Relaxed structures from a DFT study of Ag on B's site in free-standing monolayer h-BN

They can include metastable forms and reference structures, such as a clean host or a free molecule. Learned potentials proposed many of the starting structures, and made any amorphous part.

A slab (AgB80N81), relaxed in HSE06:
162
Lattice="22.4557 0 0 -11.2278 19.4472 0 0 0 16" pbc="T T F"
Ag 11.231 19.418 6.811
N 0.001 1.733 7.992
N -9.808 18.622 8.088
N 9.799 18.615 8.07
B -1.276 2.217 8.415
B 1.278 2.218 8.417
B 9.951 17.247 8.412
B -9.951 17.251 8.417
B -8.7 19.432 8.435
B 8.698 19.432 8.428
N 2.499 1.446 8.495
N 19.958 1.445 8.492
N 11.228 16.547 8.466
B 3.738 2.16 8.74
B 18.718 2.159 8.735
N -1.258 3.632 8.713
N 1.259 3.633 8.715
B 11.228 15.123 8.707
N -8.719 16.544 8.717
N 8.718 16.542 8.714
N -7.468 18.723 8.734
N 7.467 18.723 8.729
N 17.47 1.441 8.849
N 18.713 3.601 8.844
B 0 4.341 8.79
N 9.981 14.399 8.824
N 12.475 14.4 8.823
B 8.729 15.113 8.844
B 13.727 15.114 8.843
B -7.481 17.28 8.798
B 7.48 17.279 8.795
B 4.994 -0.002 8.866
B 17.461 -0.002 8.862
N 4.986 1.442 8.855
N 3.743 3.602 8.85
B -2.504 4.336 8.853
B 2.505 4.336 8.858
B 9.982 12.964 8.94
B 12.474 12.964 8.938
B 7.484 -0.001 9.048
B 14.972 -0.001 9.044
N 7.481 1.44 9.037
N 14.975 1.44 9.031
B 6.232 2.159 8.967
B 16.223 2.159 8.96
N 6.236 3.6 8.996
N 16.22 3.6 8.988
B 4.989 4.32 8.966
B 14.972 4.32 9.049
B 17.467 4.319 8.957
N -2.498 5.769 8.986
N 0 5.769 8.961
N 2.498 5.769 8.992
N 4.99 5.76 9.039
N 17.466 5.76 9.028
B -3.745 6.486 9.043
B -1.249 6.487 9.019
B 1.249 6.487 9.022
B 11.228 10.803 9.035
N 8.734 12.243 9.018
N 11.228 12.242 8.968
N 13.722 12.243 9.013
B -7.485 12.962 9.029
B 7.485 12.962 9.035
N -7.484 14.4 8.974
N 7.483 14.399 8.978
B -6.239 15.124 9.01
B 6.238 15.123 9.013
N -6.237 16.564 8.957
N 6.237 16.563 8.957
B -4.992 17.285 9.018
B 4.992 17.285 9.017
N -4.99 18.727 8.991
N 4.99 18.727 8.988
B 9.979 0 9.121
B 12.476 0 9.119
N 9.979 1.44 9.11
N 12.477 1.44 9.108
B 8.73 2.159 9.079
B 11.228 2.159 9.111
B 13.726 2.159 9.075
N 8.731 3.6 9.083
N 11.228 3.6 9.107
N 13.725 3.6 9.077
B 7.484 4.32 9.058
B 9.98 4.32 9.101
B 12.476 4.32 9.098
N 7.485 5.76 9.083
N 9.98 5.76 9.105
N 12.476 5.76 9.101
N 14.971 5.76 9.074
B 3.745 6.486 9.052
B 6.237 6.481 9.082
B 8.733 6.481 9.101
B 11.228 6.481 9.104
B 13.723 6.481 9.094
B 16.219 6.481 9.071
N -3.744 7.924 9.103
N -1.248 7.924 9.101
N 1.248 7.925 9.105
N 3.744 7.924 9.113
N 6.238 7.921 9.113
N 8.733 7.921 9.105
N 11.228 7.921 9.097
N 13.723 7.921 9.097
N 16.218 7.921 9.101
B -4.991 8.644 9.114
B -2.496 8.644 9.123
B 0 8.645 9.128
B 2.496 8.644 9.131
B 4.992 8.644 9.126
B 7.486 8.642 9.11
B 9.981 8.642 9.093
B 12.475 8.642 9.088
B 14.97 8.642 9.1
N -4.991 10.083 9.132
N 4.991 10.083 9.143
N 7.486 10.083 9.105
N 9.981 10.082 9.067
N 12.475 10.082 9.063
N 14.97 10.083 9.095
B -6.239 10.803 9.108
B -3.744 10.805 9.15
B 6.239 10.803 9.119
B 8.734 10.804 9.066
B 13.722 10.804 9.059
N -6.238 12.243 9.092
N 6.238 12.243 9.101
B -4.991 12.965 9.114
B 4.992 12.965 9.122
N -4.991 14.405 9.091
N 4.991 14.405 9.096
B -3.744 15.126 9.119
B 3.744 15.126 9.122
N -3.744 16.566 9.097
N 3.744 16.566 9.098
B -2.497 17.286 9.123
B 2.497 17.286 9.123
N -2.496 18.727 9.106
N 0 18.727 9.139
N 2.497 18.727 9.104
N -2.496 10.084 9.158
N 0 10.084 9.168
N 2.496 10.084 9.165
B -1.248 10.805 9.173
B 1.248 10.805 9.177
B 3.744 10.804 9.159
N -3.743 12.245 9.153
N -1.248 12.245 9.185
N 1.248 12.245 9.188
N 3.744 12.245 9.161
B -2.496 12.966 9.169
B 0 12.966 9.189
B 2.496 12.965 9.174
N -2.496 14.406 9.161
N 0 14.406 9.185
N 2.496 14.406 9.165
B -1.248 15.126 9.17
B 1.248 15.126 9.172
N -1.248 16.567 9.157
N 1.248 16.567 9.158
B 0 17.287 9.154

A slab (AgB80N81, charge +1, net moment 3 μB), relaxed in HSE06:
162
Lattice="22.4557 0 0 -11.2278 19.4472 0 0 0 16" pbc="T T F"
Ag 0.004 0.002 6.774
N 0.002 1.68 8.147
N -9.772 18.608 8.149
N 9.772 18.606 8.138
B 9.948 17.234 8.549
B 8.672 19.445 8.548
B 2.556 -0.001 8.562
N 19.963 1.439 8.641
B -1.276 2.214 8.553
B 1.278 2.214 8.561
N 11.228 16.569 8.643
B -9.948 17.235 8.555
N 2.493 1.439 8.656
N -1.257 3.627 8.792
N 1.258 3.627 8.799
N -8.715 16.545 8.793
N 8.715 16.544 8.788
N -7.458 18.723 8.799
N 7.458 18.722 8.787
B 5.012 0.002 8.944
B 17.443 0.002 8.931
N 17.468 1.441 8.95
B 3.747 2.163 8.88
B 18.708 2.163 8.863
N 18.714 3.599 8.948
B 0 4.345 8.856
B 2.508 4.34 8.944
B 19.948 4.34 8.931
B 8.723 15.105 8.933
B 11.228 15.12 8.865
B 13.732 15.105 8.932
B -7.464 17.274 8.857
B 7.464 17.274 8.851
N 4.988 1.441 8.966
N 3.742 3.599 8.966
N -2.498 5.767 9.039
N 0 5.767 9.005
N -7.482 14.4 9.04
N 7.482 14.4 9.046
N 9.982 14.407 8.952
N 12.474 14.407 8.95
N -6.233 16.563 9.005
N 6.233 16.563 9.004
N 4.984 18.727 9.044
B 7.493 0.002 9.121
B 14.963 0.002 9.113
N 7.483 1.442 9.127
N 14.973 1.442 9.114
B 6.241 2.163 9.072
B 16.215 2.163 9.055
N 6.236 3.6 9.106
N 16.219 3.6 9.086
B 4.994 4.323 9.072
B 14.968 4.323 9.146
B 17.461 4.323 9.051
N 2.498 5.767 9.053
N 4.99 5.76 9.127
N 17.466 5.76 9.105
B -1.251 6.49 9.061
B 1.251 6.49 9.069
B 3.748 6.488 9.122
B 18.708 6.488 9.103
N -1.248 7.923 9.135
N 1.248 7.923 9.143
B 11.228 10.801 9.148
N 8.735 12.246 9.116
N 11.228 12.246 9.088
N 13.721 12.245 9.106
B 7.483 12.957 9.114
B 9.981 12.96 9.057
B 12.475 12.96 9.053
B 14.973 12.957 9.103
N -4.99 14.404 9.135
N 4.99 14.405 9.144
B -6.232 15.118 9.062
B 6.233 15.119 9.066
N -3.742 16.566 9.143
N 3.742 16.567 9.144
B -4.981 17.285 9.068
B 4.982 17.285 9.066
N -4.984 18.727 9.053
B 9.982 0.002 9.195
B 12.474 0.002 9.192
N 9.98 1.442 9.197
N 12.476 1.442 9.192
B 8.734 2.163 9.174
B 11.228 2.162 9.202
B 13.722 2.163 9.164
N 8.732 3.601 9.186
N 11.228 3.602 9.207
N 13.724 3.601 9.173
B 7.487 4.323 9.164
B 9.981 4.323 9.205
B 12.475 4.323 9.199
N 7.485 5.761 9.186
N 9.98 5.762 9.212
N 12.476 5.762 9.205
N 14.971 5.761 9.167
B 6.24 6.482 9.174
B 8.734 6.482 9.206
B 11.228 6.482 9.211
B 13.722 6.482 9.192
B 16.216 6.482 9.152
N -3.744 7.923 9.153
N 3.744 7.923 9.173
N 6.239 7.922 9.198
N 8.733 7.923 9.208
N 11.228 7.923 9.205
N 13.722 7.922 9.194
N 16.217 7.921 9.175
B -2.497 8.645 9.164
B 0 8.646 9.161
B 2.497 8.645 9.177
B 4.993 8.644 9.196
B 7.487 8.642 9.203
B 9.981 8.642 9.2
B 12.475 8.642 9.192
B 14.969 8.642 9.185
B 17.463 8.644 9.175
N -4.991 10.083 9.188
N -2.496 10.083 9.195
N 0 10.083 9.201
N 2.496 10.083 9.208
N 4.991 10.083 9.208
N 7.487 10.084 9.194
N 9.981 10.084 9.175
N 12.475 10.084 9.168
N 14.969 10.083 9.176
B -3.743 10.803 9.195
B -1.248 10.804 9.207
B 1.248 10.804 9.214
B 3.744 10.803 9.211
B 6.239 10.801 9.194
B 8.734 10.802 9.165
B 13.722 10.802 9.153
B 16.217 10.801 9.175
N -6.238 12.243 9.154
N -3.743 12.244 9.195
N -1.248 12.244 9.22
N 1.248 12.244 9.225
N 3.744 12.244 9.209
N 6.238 12.243 9.169
B -4.989 12.962 9.164
B -2.495 12.964 9.207
B 0 12.965 9.226
B 2.495 12.964 9.216
B 4.99 12.962 9.177
N -2.495 14.405 9.201
N 0 14.406 9.225
N 2.496 14.406 9.207
B -3.74 15.124 9.161
B -1.247 15.126 9.214
B 1.247 15.126 9.216
B 3.741 15.124 9.167
N -1.247 16.567 9.208
N 1.248 16.567 9.208
B -2.492 17.287 9.177
B 0 17.287 9.211
B 2.493 17.287 9.176
N -2.494 18.728 9.172
N 0 18.728 9.207
N 2.494 18.728 9.168

A slab (AgB80N81, charge -1, net moment 1 μB), relaxed in r2SCAN+rVV10:
162
Lattice="22.4948 0 0 -11.2474 19.4811 0 0 0 16" pbc="T T F"
Ag 0.079 0.047 6.72
N 9.717 18.598 7.781
N 0.036 1.663 8.039
N -9.787 18.68 8.034
N 19.984 1.426 8.349
B -1.246 2.179 8.341
N 11.228 16.594 8.348
B -9.983 17.313 8.338
B 9.91 17.302 8.26
B 8.691 19.412 8.261
B 1.268 2.209 8.422
B -8.699 19.473 8.42
N 2.528 1.459 8.501
B 18.766 2.14 8.637
B 11.236 15.182 8.636
N -1.255 3.616 8.687
N -8.743 16.586 8.687
N 8.721 16.571 8.745
N 7.464 18.748 8.746
N 17.498 1.437 8.803
B 3.747 2.163 8.776
N 1.267 3.634 8.763
N 18.749 3.597 8.763
B -2.496 4.322 8.8
B 0 4.324 8.806
N 9.994 14.435 8.802
N 12.49 14.439 8.762
B -8.753 15.159 8.8
B -7.502 17.319 8.806
N -7.466 18.761 8.763
B 5.007 0 8.916
N 5.006 1.446 8.909
B 16.26 2.156 8.925
N 3.756 3.612 8.908
N 16.249 3.603 8.924
B 2.504 4.335 8.915
B 17.507 4.315 8.882
N -2.5 5.769 8.946
N 11.245 12.271 8.924
B 9.997 13.004 8.924
B 12.491 13.005 8.882
N -7.501 14.432 8.946
B 8.739 15.156 8.881
B 7.489 17.311 8.85
B 6.247 19.471 8.882
N 15.002 1.441 9.044
B 6.245 2.164 9.027
B 4.996 4.326 9.026
B 15.005 4.323 8.998
N -0.001 5.77 8.981
N 14.999 5.77 9.01
N 17.499 5.765 8.957
B -3.746 6.487 8.988
B -1.25 6.486 9.012
B 13.751 6.493 9.04
B 16.252 6.488 9.001
N 13.748 7.937 9.038
N 16.247 7.934 9.035
B 12.499 8.663 9.04
B 14.998 8.659 9.036
N 12.497 10.105 9.01
N 14.995 10.103 9.035
B 11.247 10.833 8.997
B 13.745 10.831 9.001
N 8.749 12.271 9.043
N 13.743 12.272 8.957
B -7.503 12.994 8.988
B -6.255 15.156 9.013
N -6.25 16.595 8.982
B 7.498 -0.001 9.117
N 7.5 1.444 9.104
N 12.501 1.442 9.148
B 8.747 2.164 9.136
B 11.251 2.163 9.148
B 13.755 2.161 9.084
N 6.252 3.609 9.055
N 8.751 3.608 9.126
N 11.251 3.608 9.122
N 13.751 3.606 9.054
B 7.498 4.329 9.106
B 10 4.329 9.123
B 12.502 4.327 9.084
N 2.503 5.778 9.054
N 5 5.773 9.103
N 7.5 5.774 9.126
N 10 5.774 9.112
N 12.5 5.772 9.069
B 1.247 6.488 9.067
B 3.748 6.493 9.117
B 6.248 6.493 9.135
B 8.749 6.496 9.123
B 11.25 6.495 9.085
N -3.749 7.933 9.059
N -1.251 7.933 9.105
N 8.75 7.939 9.122
N 11.249 7.939 9.069
B -4.998 8.656 9.062
B -2.5 8.653 9.108
B 7.499 8.662 9.148
B 9.999 8.664 9.084
N -5 10.1 9.092
N 7.5 10.105 9.147
N 9.998 10.106 9.054
B -6.25 10.825 9.062
B -3.751 10.821 9.137
B 8.749 10.832 9.084
N -6.251 12.267 9.059
B -5.003 12.989 9.109
B 7.498 12.992 9.102
N -5.003 14.431 9.105
N 7.494 14.427 9.064
B 6.249 15.154 9.123
N 6.241 16.591 9.066
B -5.005 17.317 9.068
B 5.001 17.316 9.123
N -4.992 18.759 9.055
N 4.993 18.757 9.064
B 3.753 19.478 9.102
B 9.998 -0.001 9.193
B 12.5 -0.001 9.188
N 10 1.443 9.168
N 1.248 7.934 9.154
N 3.749 7.938 9.18
N 6.25 7.938 9.167
B -0.003 8.653 9.16
B 2.497 8.655 9.195
B 4.998 8.659 9.192
N -2.502 10.099 9.158
N -0.003 10.098 9.213
N 2.497 10.099 9.24
N 4.999 10.102 9.219
B -1.253 10.819 9.203
B 1.247 10.82 9.245
B 3.748 10.822 9.244
B 6.249 10.826 9.187
N -3.752 12.265 9.158
N -1.253 12.264 9.232
N 6.248 12.266 9.186
B -2.504 12.986 9.204
B 4.999 12.989 9.228
N -2.503 14.429 9.213
N 4.997 14.429 9.219
B -3.755 15.152 9.16
B -1.254 15.151 9.245
B 3.75 15.152 9.245
N -3.752 16.594 9.155
N -1.252 16.594 9.24
N 3.747 16.594 9.219
B -2.504 17.316 9.196
B -0.001 17.316 9.244
B 2.501 17.316 9.228
N -2.498 18.759 9.181
N 0 18.759 9.219
N 2.499 18.759 9.187
N 1.247 12.263 9.272
N 3.747 12.264 9.263
B -0.003 12.985 9.262
B 2.498 12.986 9.276
N -0.003 14.429 9.272
N 2.497 14.429 9.28
B 1.248 15.151 9.276
N 1.248 16.594 9.263

A slab (AgB80N81, charge -1, net moment 1 μB), relaxed in HSE06:
162
Lattice="22.4557 0 0 -11.2278 19.4472 0 0 0 16" pbc="T T F"
Ag 0.071 0.044 6.708
N 9.694 18.563 7.781
N 0.036 1.666 8.011
N -9.764 18.645 8.003
B -1.243 2.176 8.332
N 11.208 16.566 8.347
B -9.963 17.283 8.326
B 9.889 17.27 8.262
B 8.672 19.376 8.265
N 19.95 1.423 8.353
B 1.267 2.209 8.4
B -8.68 19.439 8.397
N 2.524 1.457 8.477
B 18.735 2.135 8.646
B 11.217 15.158 8.641
N -1.252 3.609 8.684
N 1.266 3.628 8.749
N 8.705 16.541 8.749
N -8.728 16.558 8.682
N -7.452 18.729 8.75
N 17.468 1.434 8.816
B 3.74 2.159 8.761
N 18.718 3.59 8.773
B -2.49 4.313 8.806
B 0.001 4.317 8.8
N 9.977 14.411 8.811
N 12.468 14.415 8.769
B -8.737 15.134 8.804
B -7.489 17.289 8.8
N 7.449 18.715 8.752
B 4.998 0 8.908
N 4.997 1.444 8.899
B 16.233 2.152 8.937
N 3.749 3.605 8.898
N 16.222 3.597 8.936
B 2.5 4.328 8.907
B 17.478 4.307 8.893
N 11.226 12.251 8.933
B 9.98 12.982 8.933
B 12.469 12.983 8.89
B 8.723 15.129 8.889
B 7.475 17.28 8.857
B 6.235 19.437 8.893
B 6.234 2.16 9.021
N 6.241 3.603 9.049
B 4.988 4.319 9.02
B 14.979 4.316 9.005
N -2.495 5.758 8.955
N 0 5.759 8.983
N 14.974 5.76 9.016
N 17.47 5.755 8.968
B -3.738 6.475 8.999
B -1.247 6.474 9.019
B 13.728 6.482 9.042
B 16.225 6.476 9.01
N 13.724 7.924 9.04
N 16.22 7.921 9.043
B 12.477 8.648 9.041
B 14.973 8.644 9.042
N 12.475 10.088 9.014
N 14.969 10.086 9.042
B 11.227 10.815 9.002
B 13.721 10.813 9.008
N 13.719 12.252 8.967
B -7.49 12.972 8.998
N -7.488 14.408 8.954
B -6.245 15.13 9.02
N -6.24 16.567 8.984
B 7.485 -0.001 9.118
N 7.487 1.441 9.102
N 14.976 1.438 9.054
B 8.732 2.16 9.134
B 11.232 2.16 9.149
B 13.732 2.157 9.09
N 8.735 3.602 9.122
N 11.231 3.601 9.12
N 13.727 3.6 9.059
B 7.485 4.321 9.101
B 9.983 4.322 9.119
B 12.481 4.32 9.084
N 2.499 5.767 9.052
N 4.992 5.763 9.099
N 7.487 5.764 9.12
N 9.983 5.764 9.107
N 12.478 5.762 9.068
B 1.245 6.476 9.068
B 3.742 6.482 9.115
B 6.237 6.482 9.131
B 8.734 6.484 9.117
B 11.231 6.484 9.082
N -3.743 7.919 9.071
N -1.249 7.919 9.115
N 8.735 7.926 9.117
N 11.23 7.925 9.066
B -4.989 8.64 9.073
B -2.495 8.638 9.12
B 7.486 8.647 9.145
B 9.982 8.649 9.081
N -4.992 10.083 9.103
N 7.487 10.087 9.148
N 9.981 10.088 9.056
B -6.239 10.807 9.073
B -3.745 10.803 9.149
B 8.734 10.813 9.087
N -6.241 12.246 9.07
N 8.734 12.25 9.051
B -4.995 12.967 9.12
B 7.485 12.97 9.11
N -4.994 14.406 9.116
N 7.481 14.401 9.074
B 6.238 15.127 9.134
N 6.23 16.561 9.078
B -4.997 17.287 9.071
B 4.992 17.286 9.136
N -4.984 18.727 9.055
N 4.984 18.725 9.077
B 3.747 19.444 9.113
B 9.98 -0.001 9.195
B 12.478 -0.001 9.194
N 9.982 1.441 9.168
N 12.479 1.44 9.151
N 1.246 7.92 9.16
N 3.743 7.924 9.181
N 6.239 7.924 9.164
B -0.002 8.637 9.168
B 2.492 8.639 9.199
B 4.99 8.643 9.192
N -2.497 10.081 9.169
N -0.003 10.08 9.223
N 2.493 10.081 9.246
N 4.99 10.084 9.221
B -1.25 10.8 9.215
B 3.741 10.803 9.249
B 6.238 10.807 9.19
N -3.746 12.244 9.17
N -1.251 12.242 9.245
N 6.237 12.244 9.193
B -2.499 12.964 9.216
B 4.99 12.966 9.236
N -2.499 14.404 9.225
N 4.988 14.403 9.23
B -3.749 15.126 9.17
N -3.746 16.566 9.163
N -1.251 16.565 9.249
N 3.74 16.565 9.232
B -2.5 17.286 9.203
B 2.496 17.286 9.239
N -2.494 18.727 9.185
N 0 18.726 9.225
N 2.494 18.726 9.196
B 1.245 10.801 9.254
N 1.244 12.242 9.284
N 3.741 12.243 9.271
B -0.003 12.963 9.275
B 2.493 12.963 9.286
N -0.004 14.403 9.286
N 2.492 14.403 9.292
B -1.252 15.125 9.257
B 1.246 15.125 9.288
B 3.743 15.126 9.257
N 1.245 16.565 9.274
B -0.002 17.286 9.253

A slab (AgB80N81, charge -2), relaxed in r2SCAN+rVV10:
162
Lattice="22.4948 0 0 -11.2474 19.4811 0 0 0 16" pbc="T T F"
Ag 0 -0.001 6.539
N 0 1.718 7.907
N -9.759 18.621 7.908
N 9.759 18.621 7.907
B -1.221 2.212 8.339
B 1.222 2.212 8.338
B -9.942 17.317 8.34
B 9.942 17.317 8.339
B -8.721 19.432 8.339
B 8.721 19.432 8.339
N 2.511 1.45 8.41
N 19.984 1.449 8.41
N 11.247 16.581 8.411
B 3.716 2.145 8.73
B 18.779 2.145 8.731
B 11.247 15.191 8.731
N -1.26 3.631 8.814
N 1.26 3.631 8.814
N -8.732 16.574 8.815
N 8.732 16.573 8.815
N -7.472 18.756 8.815
N 7.472 18.756 8.816
N 4.996 1.442 8.899
N 17.499 1.442 8.9
N 3.747 3.605 8.898
N 18.748 3.605 8.898
B 0 4.32 8.919
N 9.998 14.433 8.9
N 12.497 14.434 8.9
B -7.506 17.321 8.921
B 7.506 17.321 8.921
B 6.228 2.156 9.034
B 16.267 2.156 9.034
B -2.49 4.324 8.958
B 2.49 4.324 8.957
B 4.981 4.315 9.033
B 17.514 4.315 9.033
B 10.001 13.009 9.034
B 12.494 13.009 9.034
B -8.747 15.163 8.959
B 8.747 15.163 8.959
B -6.258 19.475 8.959
B 6.258 19.475 8.96
N 7.493 1.441 9.148
N 15.002 1.441 9.148
N 6.246 3.606 9.057
N 16.249 3.606 9.057
B 7.488 4.323 9.136
B 15.007 4.323 9.135
N -2.5 5.775 9.143
N 0 5.772 9.14
N 2.5 5.775 9.143
N 4.995 5.768 9.146
N 17.5 5.768 9.145
B 11.248 10.835 9.135
N 8.75 12.271 9.147
N 11.248 12.269 9.057
N 13.746 12.271 9.146
N -7.496 14.428 9.145
N 7.497 14.428 9.146
N -6.248 16.595 9.143
N 6.249 16.595 9.144
N -4.996 18.759 9.146
N 4.996 18.759 9.147
N 9.996 1.442 9.25
N 12.499 1.442 9.25
B 8.738 2.16 9.192
B 11.248 2.161 9.239
B 13.757 2.16 9.192
N 8.746 3.606 9.174
N 11.248 3.606 9.213
N 13.75 3.606 9.174
B 9.994 4.325 9.196
B 12.501 4.325 9.196
N 7.496 5.77 9.173
N 9.997 5.771 9.196
N 12.498 5.771 9.195
N 14.999 5.77 9.172
B -3.742 6.487 9.194
B -1.246 6.483 9.205
B 1.247 6.483 9.205
B 3.742 6.487 9.195
B 6.24 6.487 9.19
B 8.743 6.492 9.195
B 11.248 6.493 9.198
B 13.752 6.492 9.195
B 16.255 6.487 9.189
N 6.247 7.935 9.248
N 8.747 7.937 9.211
N 11.248 7.938 9.195
N 13.748 7.937 9.21
N 16.248 7.935 9.246
B 7.496 8.66 9.237
B 9.997 8.663 9.195
B 12.498 8.663 9.194
B 15 8.66 9.236
N 7.499 10.103 9.248
N 9.998 10.104 9.173
N 12.497 10.104 9.172
N 14.996 10.103 9.247
B 8.749 10.834 9.19
B 13.746 10.834 9.19
B -7.501 12.997 9.196
B 7.501 12.996 9.197
B -6.256 15.16 9.208
B 6.256 15.16 9.209
B -5.01 17.319 9.208
B 5.01 17.319 9.209
B -3.758 19.478 9.197
B 3.759 19.478 9.198
B 9.994 -0.002 9.296
B 12.501 -0.002 9.296
N -3.748 7.936 9.289
N -1.249 7.934 9.321
N 1.249 7.934 9.322
N 3.749 7.936 9.29
B -4.996 8.656 9.292
B -2.497 8.652 9.34
B 2.497 8.652 9.341
B 4.996 8.656 9.293
N -4.999 10.101 9.334
N 4.999 10.101 9.335
B -6.249 10.826 9.293
B 6.249 10.826 9.294
N -6.249 12.267 9.291
N 6.249 12.267 9.292
B -5.003 12.992 9.342
B 5.003 12.992 9.343
N -5 14.432 9.323
N 5.001 14.432 9.325
N -3.751 16.596 9.324
N 3.751 16.596 9.326
B -2.506 17.317 9.344
B 2.506 17.317 9.345
N -2.5 18.759 9.293
N 0 18.759 9.338
N 2.501 18.759 9.294
B 0 8.651 9.36
N -2.499 10.1 9.399
N 0 10.099 9.423
N 2.5 10.1 9.4
B -3.749 10.822 9.381
B -1.25 10.82 9.43
B 1.25 10.82 9.431
B 3.75 10.822 9.382
N -3.75 12.266 9.4
N 3.75 12.266 9.402
B -2.502 12.988 9.431
B 2.502 12.988 9.433
N -2.501 14.431 9.425
N 2.501 14.431 9.426
B -3.755 15.155 9.362
B -1.252 15.153 9.433
B 1.252 15.153 9.433
B 3.756 15.155 9.363
N -1.251 16.595 9.402
N 1.251 16.595 9.403
B 0 17.317 9.385
N -1.25 12.265 9.456
N 1.25 12.265 9.457
B 0 12.987 9.461
N 0 14.431 9.458

A slab (AgB80N81, charge -2), relaxed in HSE06:
162
Lattice="22.4557 0 0 -11.2278 19.4472 0 0 0 16" pbc="T T F"
Ag 0.003 0 6.489
N 0.001 1.721 7.868
N -9.736 18.587 7.869
N 9.738 18.587 7.865
B -1.219 2.212 8.304
B 1.22 2.212 8.306
B -9.921 17.285 8.305
B 9.922 17.285 8.301
B -8.702 19.397 8.307
B 8.703 19.397 8.301
N 2.508 1.447 8.382
N 19.948 1.448 8.377
N 11.228 16.552 8.378
B 3.709 2.141 8.71
B 18.747 2.141 8.703
B 11.228 15.165 8.705
N -1.258 3.628 8.78
N 1.259 3.628 8.782
N -8.714 16.543 8.782
N 8.715 16.543 8.776
N -7.456 18.723 8.784
N 7.456 18.723 8.774
N 4.987 1.439 8.885
N 17.469 1.439 8.876
N 3.74 3.599 8.884
N 18.716 3.599 8.878
B -2.485 4.318 8.936
B 0 4.315 8.891
B 2.485 4.318 8.939
N 9.981 14.409 8.877
N 12.475 14.409 8.88
B -8.731 15.136 8.938
B 8.731 15.136 8.932
B -7.49 17.289 8.893
B 7.49 17.289 8.884
B -6.245 19.44 8.942
B 6.245 19.441 8.932
B 6.217 2.152 9.033
B 16.239 2.152 9.025
B 4.972 4.308 9.031
B 17.484 4.308 9.026
B 9.983 12.988 9.025
B 12.473 12.988 9.027
N 14.977 1.439 9.147
N 6.234 3.599 9.061
N 16.222 3.599 9.054
B 7.474 4.315 9.147
B 14.982 4.315 9.143
N -2.496 5.764 9.137
N 0 5.763 9.128
N 2.496 5.764 9.139
N 17.47 5.758 9.149
B 11.228 10.817 9.142
N 11.228 12.249 9.054
N 8.734 12.251 9.145
N -7.483 14.404 9.14
N 7.483 14.404 9.131
N -6.237 16.566 9.132
N 6.237 16.566 9.121
N -4.988 18.726 9.143
N 4.987 18.726 9.132
N 7.479 1.439 9.156
B 8.722 2.156 9.207
B 13.734 2.156 9.202
N 8.73 3.6 9.19
N 11.228 3.6 9.232
N 13.726 3.6 9.186
B 9.976 4.318 9.215
B 12.479 4.318 9.213
N 4.986 5.757 9.151
N 7.482 5.76 9.187
N 9.979 5.762 9.215
N 12.477 5.762 9.214
N 14.974 5.76 9.186
B -3.735 6.475 9.201
B -1.244 6.471 9.205
B 1.244 6.471 9.205
B 3.735 6.475 9.201
B 6.228 6.476 9.202
B 8.728 6.481 9.212
B 11.228 6.482 9.217
B 13.728 6.481 9.212
B 16.228 6.476 9.202
N 8.732 7.924 9.228
N 11.228 7.924 9.213
N 13.724 7.924 9.23
B 9.979 8.648 9.211
B 12.476 8.648 9.212
N 9.98 10.087 9.184
N 12.475 10.087 9.186
B 8.734 10.816 9.199
B 13.722 10.816 9.203
N 13.721 12.251 9.15
B -7.488 12.975 9.203
B 7.488 12.974 9.195
B -6.245 15.134 9.208
B 6.245 15.134 9.198
B -5.001 17.289 9.209
B 5.001 17.289 9.199
B -3.752 19.445 9.207
B 3.752 19.444 9.198
B 9.976 -0.001 9.321
B 12.479 -0.001 9.317
N 9.978 1.44 9.272
N 12.478 1.44 9.268
B 11.228 2.157 9.26
N -3.742 7.921 9.31
N -1.247 7.919 9.34
N 1.247 7.92 9.339
N 3.742 7.921 9.308
N 6.236 7.921 9.265
N 16.22 7.921 9.267
B -4.987 8.64 9.317
B 4.987 8.64 9.313
B 7.482 8.645 9.254
B 14.973 8.645 9.257
N 7.486 10.086 9.263
N 14.97 10.086 9.268
B -6.238 10.808 9.318
B 6.238 10.808 9.311
N -6.239 12.246 9.312
N 6.239 12.246 9.303
N -4.993 14.407 9.343
N 4.992 14.407 9.333
N -3.746 16.567 9.344
N 3.745 16.567 9.334
N -2.497 18.727 9.315
N 2.497 18.727 9.308
B -2.493 8.636 9.367
B 0 8.635 9.385
B 2.493 8.636 9.365
N -4.991 10.083 9.366
N -2.496 10.081 9.439
N 2.495 10.082 9.435
N 4.99 10.083 9.36
B -3.744 10.803 9.419
B 3.743 10.803 9.413
N -3.745 12.245 9.44
N 3.744 12.245 9.432
B -4.995 12.97 9.369
B 4.995 12.97 9.36
B -3.75 15.13 9.389
B 3.749 15.13 9.38
N -1.249 16.567 9.441
N 1.249 16.567 9.437
B -2.502 17.288 9.371
B 0 17.287 9.419
B 2.502 17.288 9.364
N 0 18.727 9.367
N 0 10.081 9.464
B -1.248 10.8 9.475
B 1.248 10.8 9.472
N -1.248 12.244 9.507
N 1.248 12.244 9.504
B -2.498 12.966 9.476
B 0 12.965 9.511
B 2.498 12.966 9.47
N -2.497 14.406 9.467
N 0 14.406 9.506
N 2.497 14.406 9.46
B -1.25 15.127 9.476
B 1.25 15.127 9.472
